Relaxed point defects in CsGaTe2 (I4/mcm)

Each is one defect in a periodic cell, named by the atoms that it adds and removes. Nearby atoms may have rearranged, and its site needn't be the most stable one. Unless it was free, the lattice is the bulk crystal's, which may come from another functional.

One Te vacancy (Cs12Ga12Te23, charge +2), relaxed in r2SCAN:
47
Lattice="4.5909 4.5909 10.8061 -4.5909 -4.5909 10.8061 9.1819 -9.1819 0" pbc="T T T"
Cs 4.497 -4.547 1.8
Cs 0.042 -0.093 1.793
Te 6.033 -7.744 3.539
Te 3.214 -1.366 3.586
Ga 0.003 -4.586 5.409
Cs 4.564 -4.551 5.391
Cs 0.033 -0.034 5.404
Ga 9.216 -4.555 5.53
Te 6.004 -10.606 7.103
Te 3.179 -7.753 7.106
Te 7.801 -5.963 7.241
Te 1.395 -3.2 7.204
Te 5.989 -1.387 7.187
Te 3.203 1.406 7.188
Ga 4.25 -9.519 8.57
Ga 0.017 -4.574 9.018
Ga 9.203 -4.568 9.033
Cs 4.572 -4.49 9.006
Cs 0.096 -0.018 8.988
Ga 4.601 0.014 8.988
Te 3.3 -10.467 10.803
Te 1.422 -5.979 10.807
Te 10.58 -5.992 10.803
Te -1.385 -3.166 10.807
Te 7.784 -3.186 10.803
Te 3.22 -1.36 10.806
Te 5.978 1.384 10.806
Ga 0.016 -4.574 12.595
Ga 9.202 -4.569 12.573
Cs 4.575 -4.487 12.605
Cs 0.1 -0.016 12.626
Ga 4.603 0.012 12.625
Ga 4.252 -9.521 13.035
Te 7.8 -5.964 14.366
Te 1.394 -3.199 14.408
Te 5.992 -1.389 14.426
Te 3.203 1.403 14.425
Te 6.007 -10.608 14.503
Te 3.181 -7.753 14.497
Ga 9.216 -4.554 16.073
Ga 0.001 -4.584 16.203
Cs 4.56 -4.554 16.212
Cs 0.032 -0.035 16.199
Te 3.215 -1.365 18.025
Te 6.033 -7.744 18.065
Cs 4.499 -4.545 19.812
Cs 0.044 -0.091 19.819

One Te vacancy (Cs12Ga12Te23, charge -2), relaxed in r2SCAN:
47
Lattice="4.5909 4.5909 10.8061 -4.5909 -4.5909 10.8061 9.1819 -9.1819 0" pbc="T T T"
Cs 9.121 -9.003 1.79
Cs 4.779 -4.654 1.79
Te 5.94 -7.84 3.577
Te 3.19 -1.397 3.58
Cs 4.571 -4.607 5.372
Ga 9.155 -4.617 5.359
Cs -0.022 -0.03 5.384
Ga 4.563 -0.025 5.426
Te 6.018 -10.68 7.02
Te 3.109 -7.737 7.032
Te 7.743 -6.014 7.22
Te 1.378 -3.213 7.192
Te 5.963 -1.42 7.225
Te 3.175 1.378 7.229
Cs 8.989 -9.179 8.994
Cs 4.579 -4.748 9.007
Ga 0.002 -4.594 8.999
Ga 9.137 -4.626 9
Ga 4.576 -0.013 9.017
Ga 4.98 -8.806 9.145
Te 3.339 -10.437 10.806
Te 1.387 -5.99 10.806
Te 10.525 -6.049 10.802
Te -1.384 -3.202 10.806
Te 7.727 -3.224 10.803
Te 3.155 -1.406 10.806
Te 5.979 1.386 10.806
Ga 4.982 -8.805 12.461
Cs 8.999 -9.181 12.619
Cs 4.58 -4.746 12.601
Ga 0.003 -4.595 12.614
Ga 9.138 -4.626 12.605
Ga 4.577 -0.014 12.595
Te 7.746 -6.015 14.386
Te 1.379 -3.214 14.421
Te 5.964 -1.422 14.387
Te 3.175 1.378 14.382
Te 6.02 -10.681 14.586
Te 3.11 -7.741 14.575
Cs 4.57 -4.609 16.237
Ga 9.153 -4.614 16.248
Cs -0.023 -0.032 16.221
Ga 4.565 -0.024 16.185
Te 5.938 -7.837 18.028
Te 3.192 -1.397 18.031
Cs 9.122 -9.003 19.821
Cs 4.779 -4.654 19.818

One Te vacancy (Cs12Ga12Te23, charge +1, atomic moments summing to 0.6 μB), loosely relaxed in r2SCAN:
47
Lattice="4.5909 4.5909 10.8061 -4.5909 -4.5909 10.8061 9.1819 -9.1819 0" pbc="T T T"
Cs 4.545 -4.495 1.797
Cs 0.095 -0.051 1.814
Te 6.115 -7.664 3.538
Te 3.226 -1.352 3.612
Ga 4.67 -9.098 5.28
Ga 0.023 -4.567 5.389
Cs 4.577 -4.557 5.412
Cs 0.027 -0.017 5.398
Te 5.984 -10.626 7.036
Te 3.165 -7.766 7.042
Te 1.421 -3.183 7.199
Te 5.991 -1.386 7.209
Te 3.216 1.413 7.21
Te 7.869 -5.885 7.298
Ga 3.829 -9.935 8.343
Ga 0.028 -4.563 9.001
Cs 4.599 -4.549 8.997
Cs 0.04 0.011 9.014
Ga 4.614 0.021 8.999
Ga 9.277 -4.487 9.057
Te 3.168 -10.596 10.804
Te 1.422 -5.956 10.806
Te 10.636 -5.948 10.803
Te -1.356 -3.159 10.806
Te 7.826 -3.119 10.802
Te 3.218 -1.359 10.804
Te 6.005 1.396 10.805
Ga 9.276 -4.487 12.548
Ga 0.028 -4.563 12.61
Cs 4.599 -4.547 12.613
Cs 0.042 0.011 12.598
Ga 4.613 0.021 12.611
Ga 3.831 -9.937 13.266
Te 7.869 -5.883 14.309
Te 1.421 -3.183 14.412
Te 5.991 -1.386 14.401
Te 3.216 1.413 14.4
Te 5.986 -10.628 14.572
Te 3.168 -7.766 14.565
Ga 0.023 -4.567 16.221
Cs 4.577 -4.559 16.198
Cs 0.026 -0.017 16.211
Ga 4.672 -9.1 16.327
Te 3.226 -1.352 17.999
Te 6.117 -7.665 18.068
Cs 4.546 -4.495 19.813
Cs 0.096 -0.049 19.797

One Te vacancy (Cs12Ga12Te23, charge -1, atomic moments summing to 0.6 μB), loosely relaxed in r2SCAN:
47
Lattice="4.5909 4.5909 10.8061 -4.5909 -4.5909 10.8061 9.1819 -9.1819 0" pbc="T T T"
Cs 9.158 -9.131 1.792
Cs 4.652 -4.616 1.804
Te 5.956 -7.823 3.642
Te 3.198 -1.386 3.589
Cs 9.166 -9.165 5.406
Cs 4.614 -4.603 5.389
Ga 4.575 -0.002 5.41
Ga 4.578 -9.198 5.495
Te 6.006 -10.617 7.185
Te 3.179 -7.764 7.196
Te 7.768 -5.992 7.189
Te 1.393 -3.199 7.201
Te 5.969 -1.397 7.215
Te 3.187 1.394 7.216
Cs 9.041 -9.148 9.011
Cs 4.623 -4.715 9.019
Ga 0.006 -4.585 9.001
Ga 9.165 -4.596 8.971
Ga 4.583 0.005 9.01
Ga 4.772 -9.018 9.259
Te 3.158 -10.611 10.805
Te 1.394 -5.981 10.805
Te 10.523 -6.006 10.804
Te -1.39 -3.195 10.804
Te 7.76 -3.229 10.804
Te 3.184 -1.392 10.806
Te 5.985 1.391 10.805
Ga 4.822 -8.98 12.325
Cs 9.034 -9.149 12.599
Cs 4.623 -4.722 12.592
Ga 0.005 -4.584 12.61
Ga 9.165 -4.596 12.637
Ga 4.585 0.005 12.601
Te 6.008 -10.62 14.43
Te 3.183 -7.766 14.412
Te 7.768 -5.988 14.423
Te 1.394 -3.198 14.411
Te 5.97 -1.398 14.397
Te 3.188 1.395 14.395
Ga 4.579 -9.2 16.112
Cs 9.161 -9.171 16.204
Cs 4.607 -4.608 16.219
Ga 4.576 -0.002 16.201
Te 5.957 -7.824 17.968
Te 3.197 -1.386 18.022
Cs 9.154 -9.135 19.818
Cs 4.646 -4.619 19.806

One Ga vacancy (Cs12Ga11Te24, charge -3), relaxed in r2SCAN:
47
Lattice="4.5909 4.5909 10.8061 -4.5909 -4.5909 10.8061 9.1819 -9.1819 0" pbc="T T T"
Cs 9.183 -8.816 1.806
Cs 4.973 -4.587 1.808
Te 3.202 -1.384 3.548
Te 5.985 -7.805 3.658
Cs 9.164 -9.18 5.402
Cs 4.605 -4.607 5.408
Ga 4.59 -9.181 5.481
Te 1.394 -3.2 7.138
Te 5.99 -10.592 7.2
Te 3.19 -7.766 7.199
Te 5.988 -1.402 7.19
Te 3.194 1.406 7.187
Te 7.786 -5.972 7.255
Ga 0 -4.589 8.929
Cs 9.179 -9.109 9.009
Cs 4.666 -4.585 9.002
Ga 9.182 -4.59 9.031
Ga 4.59 0.004 8.978
Ga 4.591 -9.179 9.14
Te 3.062 -10.726 10.496
Te 6.124 -7.639 10.495
Te 1.38 -5.974 10.722
Te -1.376 -3.202 10.723
Te 3.188 -1.388 10.831
Te 5.995 1.391 10.832
Te 10.573 -5.993 10.892
Te 7.793 -3.185 10.89
Cs 8.8 -9.186 12.62
Cs 4.59 -4.953 12.609
Ga 0.002 -4.589 12.552
Ga 4.59 0.002 12.584
Ga 9.181 -4.591 12.665
Te 1.39 -3.201 14.355
Te 5.99 -1.405 14.354
Te 3.192 1.411 14.352
Te 7.791 -5.972 14.466
Te 6.146 -10.739 14.789
Te 3.041 -7.624 14.789
Ga 4.589 0.001 16.126
Ga 4.593 -9.182 16.179
Cs 9.168 -9.163 16.201
Ga 0.001 -4.59 16.189
Cs 4.609 -4.589 16.222
Te 3.197 -1.39 17.946
Te 5.986 -7.796 18.062
Cs 9.106 -9.183 19.816
Cs 4.595 -4.662 19.805

One Ga vacancy (Cs12Ga11Te24, charge -2, atomic moments summing to 0.6 μB), relaxed in r2SCAN:
47
Lattice="4.5909 4.5909 10.8061 -4.5909 -4.5909 10.8061 9.1819 -9.1819 0" pbc="T T T"
Cs 9.177 -8.877 1.801
Cs 4.962 -4.6 1.797
Te 3.21 -1.395 3.522
Te 5.984 -7.803 3.67
Cs 9.123 -9.217 5.42
Cs 4.58 -4.646 5.414
Ga 4.591 -9.181 5.494
Ga 9.182 -4.589 5.611
Te 1.394 -3.199 7.129
Te 5.984 -1.394 7.126
Te 3.197 1.396 7.126
Te 5.993 -10.598 7.214
Te 3.191 -7.763 7.215
Te 7.762 -5.998 7.358
Ga 0.001 -4.588 8.916
Cs 9.178 -9.118 8.992
Cs 4.65 -4.568 8.984
Ga 4.591 0 8.953
Ga 4.593 -9.181 9.124
Ga 9.18 -4.587 9.107
Te 3.069 -10.718 10.514
Te 6.114 -7.642 10.514
Te 1.387 -5.98 10.71
Te -1.386 -3.198 10.71
Te 3.189 -1.388 10.778
Te 5.993 1.388 10.777
Te 10.571 -6.004 10.918
Te 7.79 -3.169 10.917
Ga 0 -4.589 12.517
Cs 8.816 -9.17 12.606
Cs 4.595 -4.894 12.605
Ga 4.591 0 12.554
Ga 9.18 -4.587 12.684
Te 1.382 -3.193 14.329
Te 5.988 -1.401 14.333
Te 3.196 1.403 14.333
Te 7.789 -5.967 14.476
Te 5.989 -10.617 14.743
Te 3.193 -7.743 14.742
Ga 0 -4.589 16.135
Ga 4.592 0.001 16.118
Cs 9.193 -9.125 16.221
Cs 4.65 -4.555 16.228
Te 3.199 -1.389 17.934
Te 6.011 -7.771 18.164
Cs 9.125 -9.206 19.789
Cs 4.596 -4.651 19.799

One interstitial Te atom (Cs12Ga12Te25, charge -2), loosely relaxed in r2SCAN:
49
Lattice="4.5909 4.5909 10.8061 -4.5909 -4.5909 10.8061 9.1819 -9.1819 0" pbc="T T T"
Cs 9.065 -9.095 1.785
Cs 4.498 -4.456 1.836
Te 5.828 -7.875 3.53
Te 3.121 -1.353 3.564
Cs 9.083 -9.168 5.353
Cs 4.564 -4.719 5.366
Ga 9.087 -4.629 5.415
Ga 4.525 0.018 5.364
Te 6.026 -10.642 7.057
Te 1.357 -3.27 7.103
Te 5.895 -1.413 7.145
Te 3.139 -7.857 7.181
Te 7.695 -6.059 7.16
Te 3.135 1.419 7.16
Ga 4.942 -8.927 8.797
Ga -0.009 -4.641 8.947
Cs 4.531 -4.499 8.946
Cs 0.055 -0.13 8.914
Ga 9.092 -4.722 8.979
Ga 4.493 -0.014 8.953
Te 6.425 -7.368 10.191
Te 1.376 -6.041 10.748
Te -1.418 -3.283 10.729
Te 10.443 -6.202 10.812
Te 7.682 -3.306 10.822
Te 11.079 -2.235 10.84
Te 3.132 -1.428 10.808
Te 5.84 1.422 10.789
Te 4.314 -10.212 10.989
Cs 8.892 -9.268 12.567
Cs 4.551 -4.805 12.553
Ga 9.061 -4.763 12.598
Ga -0.024 -4.627 12.553
Ga 4.497 -0.01 12.577
Ga 5.305 -8.423 13.057
Te 5.894 -1.443 14.349
Te 1.356 -3.224 14.353
Te 3.095 1.38 14.361
Te 7.658 -6.111 14.453
Te 2.991 -7.7 14.64
Te 6.051 -10.72 14.711
Ga 4.501 -0.035 16.131
Cs 9.144 -9.2 16.208
Ga 9.122 -4.662 16.163
Cs 4.562 -4.604 16.218
Te 5.843 -7.824 18.041
Te 3.126 -1.388 17.967
Cs 8.961 -9.072 19.816
Cs 4.372 -4.578 19.763

One interstitial Te atom (Cs12Ga12Te25, charge -1, atomic moments summing to 0.6 μB), loosely relaxed in r2SCAN:
49
Lattice="4.5909 4.5909 10.8061 -4.5909 -4.5909 10.8061 9.1819 -9.1819 0" pbc="T T T"
Cs 9.015 -9.222 1.776
Cs 4.404 -4.427 1.815
Te 5.847 -7.829 3.541
Te 3.121 -1.335 3.56
Cs 9.145 -9.119 5.343
Cs 4.575 -4.659 5.358
Ga 9.145 -4.586 5.405
Ga 4.53 0.022 5.359
Te 6.072 -10.591 7.083
Te 7.708 -6.038 7.144
Te 1.38 -3.224 7.131
Te 5.902 -1.413 7.125
Te 3.121 1.421 7.136
Te 3.184 -7.827 7.213
Ga 4.933 -8.939 8.835
Cs 0.002 -0.091 8.935
Ga 4.489 -0.014 8.936
Ga 9.098 -4.714 8.995
Ga 0.008 -4.613 8.956
Cs 4.561 -4.539 8.959
Te 6.245 -7.486 10.604
Te 10.422 -6.212 10.809
Te 1.395 -6.019 10.763
Te -1.403 -3.268 10.752
Te 7.699 -3.282 10.82
Te 10.909 -2.254 10.811
Te 3.128 -1.424 10.783
Te 5.828 1.411 10.781
Te 4.265 -10.503 10.858
Ga 9.097 -4.73 12.611
Ga -0.003 -4.609 12.565
Cs 4.548 -4.638 12.586
Cs -0.1 -0.098 12.603
Ga 4.488 -0.016 12.58
Ga 5.016 -8.781 12.828
Te 1.376 -3.213 14.377
Te 5.9 -1.421 14.371
Te 3.112 1.39 14.386
Te 3.097 -7.741 14.466
Te 7.698 -6.069 14.452
Te 6.076 -10.621 14.581
Cs 9.166 -9.15 16.227
Cs 4.582 -4.614 16.208
Ga 9.159 -4.628 16.175
Ga 4.533 0 16.16
Te 3.133 -1.351 17.971
Te 5.846 -7.813 18.062
Cs 8.975 -9.21 19.8
Cs 4.346 -4.494 19.771

One interstitial Cs atom (Cs13Ga12Te24, charge +1), loosely relaxed in r2SCAN:
49
Lattice="4.5909 4.5909 10.8061 -4.5909 -4.5909 10.8061 9.1819 -9.1819 0" pbc="T T T"
Cs 4.475 -4.52 1.828
Cs 0.254 -0.476 1.881
Te 6.021 -7.995 3.508
Te 3.243 -1.402 3.654
Ga 9.217 -4.677 5.397
Cs 4.716 -4.577 5.37
Cs -0.05 -0.065 5.404
Ga 4.633 -0.026 5.435
Te 3.334 -7.639 7.03
Te 7.773 -6.122 7.121
Te 1.392 -3.217 7.161
Te 6.017 -1.463 7.187
Te 3.163 1.272 7.223
Te 5.883 -10.612 7.344
Ga 4.831 -8.747 8.934
Ga 9.144 -4.885 8.981
Cs 4.586 -4.611 8.983
Ga -0.107 -4.479 8.981
Cs 0.009 -0.189 8.981
Ga 4.538 -0.18 8.983
Te 3.039 -8.986 10.794
Te 6.418 -7.577 10.801
Te 10.506 -6.359 10.801
Te 1.248 -5.789 10.805
Te 7.905 -3.352 10.802
Te -1.609 -3.141 10.804
Cs 11.706 -3.042 10.807
Te 3.154 -1.539 10.805
Te 5.963 1.15 10.802
Ga 9.144 -4.887 12.621
Cs 4.588 -4.609 12.62
Ga -0.108 -4.479 12.627
Cs 0.009 -0.189 12.625
Ga 4.539 -0.178 12.624
Ga 4.824 -8.751 12.66
Te 5.881 -10.611 14.253
Te 1.39 -3.215 14.447
Te 6.02 -1.461 14.419
Te 3.164 1.272 14.387
Te 7.769 -6.123 14.482
Te 3.335 -7.639 14.571
Ga 9.212 -4.678 16.204
Cs 4.714 -4.578 16.236
Cs -0.052 -0.069 16.202
Ga 4.634 -0.028 16.174
Te 3.241 -1.401 17.956
Te 6.023 -7.992 18.098
Cs 0.253 -0.471 19.726
Cs 4.473 -4.525 19.778

One interstitial Ga atom (Cs12Ga13Te24, charge +3), relaxed in r2SCAN:
49
Lattice="4.5909 4.5909 10.8061 -4.5909 -4.5909 10.8061 9.1819 -9.1819 0" pbc="T T T"
Cs 4.603 -4.448 1.819
Cs 0.211 -0.041 1.81
Te 6.033 -7.802 3.594
Te 3.269 -1.375 3.604
Ga 0.06 -4.585 5.344
Cs 4.496 -4.565 5.391
Cs 0.092 -0.135 5.401
Ga 9.056 -4.764 5.488
Te 3.221 -7.798 7.149
Te 6.024 -10.615 7.153
Te 7.613 -6.202 7.205
Te 1.434 -3.223 7.176
Te 6.034 -1.427 7.195
Te 3.234 1.396 7.201
Ga 4.637 -9.189 8.817
Ga 8.958 -4.879 8.913
Ga 0.054 -4.597 8.985
Cs 4.508 -4.537 9.009
Cs 0.109 -0.127 8.993
Ga 4.633 -0.017 8.98
Ga 10.68 -3.152 10.204
Te 3.301 -10.536 10.813
Te 5.871 -7.953 10.846
Te 1.445 -5.987 10.797
Te 10.686 -5.839 10.807
Te -1.329 -3.2 10.796
Te 8.004 -3.137 10.807
Te 3.246 -1.39 10.792
Te 6.008 1.352 10.807
Ga 0.061 -4.589 12.6
Cs 4.541 -4.564 12.605
Cs 0.086 -0.103 12.625
Ga 4.623 -0.022 12.602
Ga 9.185 -4.644 12.775
Ga 4.721 -9.096 12.928
Te 7.771 -6.051 14.409
Te 1.436 -3.218 14.419
Te 6.03 -1.424 14.37
Te 3.234 1.397 14.369
Te 6.034 -10.612 14.593
Te 3.209 -7.778 14.596
Ga 0.051 -4.595 16.225
Ga 9.208 -4.622 16.178
Cs 4.618 -4.542 16.216
Cs 0.119 -0.033 16.204
Te 3.277 -1.371 17.954
Te 5.97 -7.874 18.238
Cs 4.528 -4.378 19.783
Cs 0.288 -0.124 19.798

One interstitial Ga atom (Cs12Ga13Te24, charge +1), relaxed in r2SCAN:
49
Lattice="4.5909 4.5909 10.8061 -4.5909 -4.5909 10.8061 9.1819 -9.1819 0" pbc="T T T"
Cs 4.63 -4.549 1.833
Cs 0.091 0.002 1.803
Te 5.992 -7.854 3.588
Te 3.255 -1.387 3.604
Ga 4.623 -9.208 5.445
Ga 9.106 -4.711 5.38
Ga 0.039 -4.606 5.38
Cs 4.544 -4.569 5.39
Cs 0.072 -0.1 5.399
Te 7.618 -6.215 7.034
Te 3.241 -7.793 7.238
Te 1.425 -3.24 7.2
Te 6.031 -1.42 7.207
Te 3.234 1.384 7.212
Te 6.008 -10.598 7.255
Ga 8.922 -4.92 8.875
Ga 4.713 -9.098 9.025
Ga 0.036 -4.61 9.009
Cs 4.576 -4.571 8.995
Cs 0.065 -0.079 8.993
Ga 4.636 -0.016 8.997
Ga 10.733 -3.127 10.105
Te 6.137 -7.693 10.818
Te 1.437 -5.996 10.808
Te 10.564 -6.039 10.804
Te 7.829 -3.26 10.803
Te -1.346 -3.208 10.81
Te 3.254 -1.397 10.807
Te 6.018 1.356 10.823
Te 3.416 -10.374 11.015
Ga 0.054 -4.595 12.609
Cs 4.591 -4.576 12.621
Cs 0.066 -0.074 12.635
Ga 4.627 -0.023 12.622
Ga 9.152 -4.691 12.69
Ga 4.828 -8.975 12.755
Te 1.439 -3.22 14.422
Te 6.028 -1.426 14.403
Te 3.225 1.384 14.398
Te 6.059 -10.579 14.451
Te 3.246 -7.735 14.462
Te 7.788 -6.039 14.477
Ga 0.047 -4.6 16.223
Cs 4.638 -4.594 16.247
Cs 0.043 -0.018 16.225
Te 3.251 -1.398 17.992
Te 5.877 -7.976 18.079
Cs 4.582 -4.503 19.793
Cs 0.149 -0.074 19.82

One interstitial Ga atom (Cs12Ga13Te24, charge +2, atomic moments summing to 0.6 μB), loosely relaxed in r2SCAN:
49
Lattice="4.5909 4.5909 10.8061 -4.5909 -4.5909 10.8061 9.1819 -9.1819 0" pbc="T T T"
Cs 4.606 -4.492 1.839
Cs 0.154 -0.037 1.817
Te 6.019 -7.819 3.592
Te 3.259 -1.38 3.614
Ga 4.621 -9.205 5.4
Ga 9.101 -4.727 5.425
Ga 0.052 -4.592 5.374
Cs 4.525 -4.552 5.391
Cs 0.093 -0.123 5.406
Te 7.61 -6.211 7.09
Te 6.018 -10.609 7.189
Te 3.229 -7.797 7.19
Te 1.427 -3.222 7.198
Te 6.031 -1.417 7.213
Te 3.236 1.39 7.218
Ga 4.683 -9.145 8.905
Ga 8.928 -4.91 8.878
Ga 0.045 -4.602 9.002
Cs 4.543 -4.56 9.01
Cs 0.086 -0.104 8.992
Ga 4.628 -0.02 9
Ga 10.697 -3.145 10.146
Te 6.007 -7.821 10.823
Te 1.442 -5.977 10.814
Te 10.64 -5.921 10.802
Te -1.331 -3.207 10.814
Te 7.934 -3.186 10.803
Te 3.246 -1.402 10.808
Te 6.008 1.351 10.824
Te 3.344 -10.474 10.889
Ga 0.059 -4.588 12.623
Cs 4.566 -4.562 12.613
Cs 0.085 -0.082 12.632
Ga 4.619 -0.026 12.621
Ga 9.18 -4.659 12.735
Ga 4.75 -9.072 12.81
Te 7.786 -6.041 14.436
Te 1.439 -3.213 14.435
Te 6.027 -1.42 14.398
Te 3.232 1.388 14.396
Te 6.038 -10.609 14.49
Te 3.227 -7.777 14.497
Ga 0.047 -4.596 16.234
Cs 4.616 -4.575 16.235
Cs 0.07 -0.033 16.222
Te 3.261 -1.383 17.978
Te 5.921 -7.924 18.17
Cs 4.548 -4.415 19.782
Cs 0.235 -0.103 19.805

Te in place of one Cs atom (Cs11Ga12Te25, charge +1), relaxed in r2SCAN:
48
Lattice="4.5909 4.5909 10.8061 -4.5909 -4.5909 10.8061 9.1819 -9.1819 0" pbc="T T T"
Cs 4.541 -4.607 1.77
Te 0.922 0.916 2.428
Te 2.895 -0.874 3.275
Te 5.887 -7.876 3.663
Cs 8.772 -9.494 5.445
Cs 4.526 -4.83 5.393
Ga 8.962 -4.613 5.591
Te 5.814 -1.399 6.936
Te 1.485 -3.269 7.001
Te 3.156 1.511 7.17
Te 5.847 -10.638 7.343
Te 3.114 -7.833 7.303
Te 7.678 -6.083 7.298
Ga 0.168 -4.645 8.827
Ga 4.552 -0.034 8.891
Cs 4.58 -4.538 8.972
Cs 0.111 0.036 8.957
Ga 4.507 -9.21 9.098
Ga 9.156 -4.7 9.102
Te -1.184 -3.114 10.491
Te 1.45 -6.066 10.729
Te 3.186 -1.44 10.699
Te 6.007 1.269 10.685
Te 5.97 -7.781 10.818
Te 10.56 -6.047 10.885
Te 7.774 -3.258 10.852
Te 3.184 -10.624 10.96
Ga 0.141 -4.416 12.316
Ga 4.62 -0.09 12.488
Ga 4.509 -9.054 12.574
Cs 4.6 -4.631 12.575
Cs 0.052 -0.012 12.592
Ga 9.141 -4.683 12.667
Te 1.426 -3.169 14.296
Te 6.021 -1.498 14.274
Te 3.25 1.291 14.276
Te 6.042 -10.424 14.438
Te 3.169 -7.807 14.485
Te 7.742 -6.085 14.466
Ga -0.061 -4.334 16.143
Ga 4.623 -0.104 16.071
Cs 4.641 -4.579 16.177
Ga 9.088 -4.653 16.29
Cs 0.185 0.031 16.368
Te 3.284 -1.457 17.947
Te 5.952 -7.929 18.047
Cs 4.502 -4.729 19.762
Cs 0.035 -0.053 20.247

Te in place of one Cs atom (Cs11Ga12Te25, charge +3), relaxed in r2SCAN:
48
Lattice="4.5909 4.5909 10.8061 -4.5909 -4.5909 10.8061 9.1819 -9.1819 0" pbc="T T T"
Cs 4.506 -4.673 1.795
Te 2.947 -0.976 3.323
Te 5.884 -7.813 3.65
Cs 8.948 -9.226 5.183
Cs 4.397 -4.802 5.429
Ga 8.694 -4.343 5.739
Te 5.801 -1.432 6.961
Te 3.139 1.456 7.144
Te 1.278 -3.266 7.173
Te 6.033 -10.647 7.254
Te 7.606 -6.042 7.301
Te 3.176 -7.962 7.409
Ga 0.233 -5.073 8.663
Cs 9.252 -9.089 8.9
Ga 4.522 -0.045 8.908
Cs 4.555 -4.502 9.014
Ga 4.752 -9.271 9.077
Ga 9.149 -4.717 9.113
Te 3.129 -1.414 10.732
Te 5.972 1.255 10.726
Te 1.392 -6.066 10.78
Te 7.778 -3.261 10.839
Te -1.336 -3.1 10.756
Te 6.034 -7.745 10.854
Te 10.582 -6.027 10.879
Te 3.565 -10.817 11.058
Ga 0.185 -4.486 12.506
Ga 4.533 -0.03 12.532
Cs 4.637 -4.557 12.6
Te -3.406 -3.405 12.605
Cs 0.079 0.072 12.599
Ga 4.67 -9.007 12.683
Ga 9.164 -4.657 12.662
Te 1.462 -3.15 14.347
Te 3.178 1.406 14.313
Te 6.069 -10.524 14.439
Te 3.117 -7.778 14.423
Te 5.923 -1.422 14.356
Te 7.774 -6.053 14.463
Ga -0.078 -4.407 16.123
Ga 4.471 -0.043 16.082
Cs 4.69 -4.625 16.188
Ga 9.155 -4.659 16.279
Cs 0.102 0.062 16.301
Te 3.139 -1.579 17.899
Te 5.931 -7.913 18.025
Cs 4.421 -4.808 19.771
Cs -0.034 -0.235 20.036

Te in place of one Cs atom (Cs11Ga12Te25, charge -1), relaxed in r2SCAN:
48
Lattice="4.5909 4.5909 10.8061 -4.5909 -4.5909 10.8061 9.1819 -9.1819 0" pbc="T T T"
Cs 4.618 -4.511 1.875
Te 5.755 -7.642 3.612
Te 3.392 -1.383 3.654
Cs 9.11 -9.202 3.911
Ga 4.452 -9.042 5.461
Cs 4.578 -4.508 5.452
Te 7.753 -5.845 7.114
Te 5.933 -10.4 7.175
Te 1.444 -3.246 7.226
Te 3.094 -7.674 7.285
Te 6.11 -1.488 7.28
Te 3.412 1.369 7.318
Cs 0.098 0.049 8.669
Ga 8.883 -4.273 8.928
Ga 4.527 -9.091 9.042
Cs 4.605 -4.638 9.036
Ga 0.15 -4.584 9.116
Ga 4.696 -0.122 9.091
Te 6.023 -7.762 10.792
Te 7.505 -2.894 10.814
Te 3.261 -1.552 10.835
Te 3.187 -10.478 10.891
Te 1.528 -6.036 10.889
Te 9.692 -5.89 10.861
Te -1.13 -3.126 10.928
Te 6.034 1.227 10.985
Te 3.137 2.54 11.157
Ga 4.603 -9.051 12.63
Cs 0.168 0.031 12.574
Ga 0.194 -4.587 12.697
Cs 4.606 -4.616 12.667
Ga 8.777 -4.294 12.736
Ga 4.629 -0.253 12.736
Te 6.061 -10.345 14.429
Te 3.18 -7.669 14.426
Te 7.664 -5.91 14.53
Te 1.51 -3.165 14.512
Te 6.103 -1.57 14.54
Te 3.247 1.09 14.544
Ga 4.616 -9.025 16.206
Ga 0.141 -4.611 16.309
Cs 4.557 -4.561 16.305
Ga 4.659 -0.18 16.337
Cs 0.024 0.01 16.389
Te 5.977 -7.681 18.094
Te 3.256 -1.421 18.229
Cs 4.637 -4.528 19.896
Cs 9.535 -8.821 20.13

Te in place of one Cs atom (Cs11Ga12Te25, charge -3), relaxed in r2SCAN:
48
Lattice="4.5909 4.5909 10.8061 -4.5909 -4.5909 10.8061 9.1819 -9.1819 0" pbc="T T T"
Cs 4.584 -4.556 1.809
Te 5.798 -7.622 3.584
Te 3.177 -1.298 3.6
Cs 9.183 -9.032 5.099
Cs 4.398 -4.475 5.376
Te 7.553 -5.974 6.902
Te 5.942 -10.453 7.151
Te 3.11 -7.736 7.221
Te 1.27 -3.307 7.215
Te 6.024 -1.481 7.179
Te 3.3 1.364 7.253
Cs 9.217 -9.096 8.856
Ga 8.884 -4.683 8.929
Ga 4.558 -9.111 8.989
Cs 4.507 -4.589 8.971
Ga 4.691 -0.09 9.039
Ga -0.001 -4.635 9.088
Te 10.532 -5.785 10.681
Te 3.256 -10.522 10.816
Te 6.026 -7.73 10.754
Te 7.592 -3.082 10.774
Te 3.2 -1.387 10.819
Te 6.122 1.197 10.816
Te 1.423 -6.001 10.904
Te -1.267 -3.099 10.871
Ga 9.115 -4.444 12.511
Ga 4.629 -9.107 12.575
Cs 9.361 -8.988 12.612
Cs 4.588 -4.584 12.62
Te 3.763 3.759 12.638
Ga 0.035 -4.533 12.656
Ga 4.72 -0.088 12.685
Te 3.158 -7.721 14.331
Te 6.057 -10.428 14.358
Te 7.793 -5.949 14.378
Te 6.073 -1.61 14.397
Te 1.43 -3.145 14.46
Te 3.391 1.406 14.475
Ga 4.539 -9.142 16.128
Ga 0.04 -4.62 16.22
Cs 4.575 -4.618 16.226
Ga 9.093 -4.464 16.161
Ga 4.398 -0.314 16.263
Cs 0.092 0.038 16.364
Te 5.892 -7.863 17.98
Te 3.137 -1.636 18.375
Cs 4.686 -4.74 19.841
Cs 0.122 0.023 20.17
